Relaxed point defects in MgIrNi (Imma)

Each is one defect in a periodic cell, named by the atoms that it adds and removes. Nearby atoms may have rearranged, and its site needn't be the most stable one. Unless it was free, the lattice is the bulk crystal's, which may come from another functional.

One Mg vacancy (Ir16Mg15Ni16), relaxed in r2SCAN:
47
Lattice="9.5875 0 0 -4.7937 5.1116 -7.076 4.7937 5.1116 7.076" pbc="T T T"
Ir 4.794 5.107 -7.06
Mg 0 3.85 -4.439
Mg 4.794 3.996 -4.331
Ir -2.344 5.119 -3.56
Ir 2.344 5.119 -3.56
Ir 2.411 2.562 -3.527
Ir 7.177 2.562 -3.527
Mg 0 6.389 -2.619
Ni 1.201 3.837 -1.755
Ni 8.387 3.837 -1.755
Ni 3.592 3.864 -1.768
Ni 5.996 3.864 -1.768
Ni 1.201 8.942 -1.755
Ni 3.592 8.915 -1.768
Ni 5.996 8.915 -1.768
Ni 8.387 8.942 -1.755
Mg 2.551 6.389 -1.027
Mg 7.037 6.389 -1.027
Mg 2.399 1.278 -0.893
Mg 7.188 1.278 -0.893
Ir 4.794 2.56 -0.036
Ir 9.587 2.561 0.016
Ir 0 5.123 0
Ir 4.794 5.106 0.043
Ir 0 7.656 0
Ir 4.794 7.673 0.043
Mg 2.383 3.86 0.895
Mg 7.204 3.86 0.895
Mg 2.383 8.919 0.895
Mg 7.204 8.919 0.895
Ni 3.603 1.278 1.719
Ni 5.985 1.278 1.719
Ni 1.217 1.278 1.764
Ni 8.37 1.278 1.764
Ni 3.59 6.389 1.794
Ni 5.998 6.389 1.794
Ni 8.392 6.389 1.776
Ni 10.783 6.389 1.776
Mg 4.794 3.817 2.638
Mg 9.587 3.672 2.745
Ir 2.449 2.549 3.516
Ir 7.138 2.549 3.516
Ir 7.205 5.106 3.549
Ir 11.97 5.106 3.549
Mg 4.794 6.389 4.433
Mg 9.587 6.389 4.411
Ir 9.587 5.108 7.04
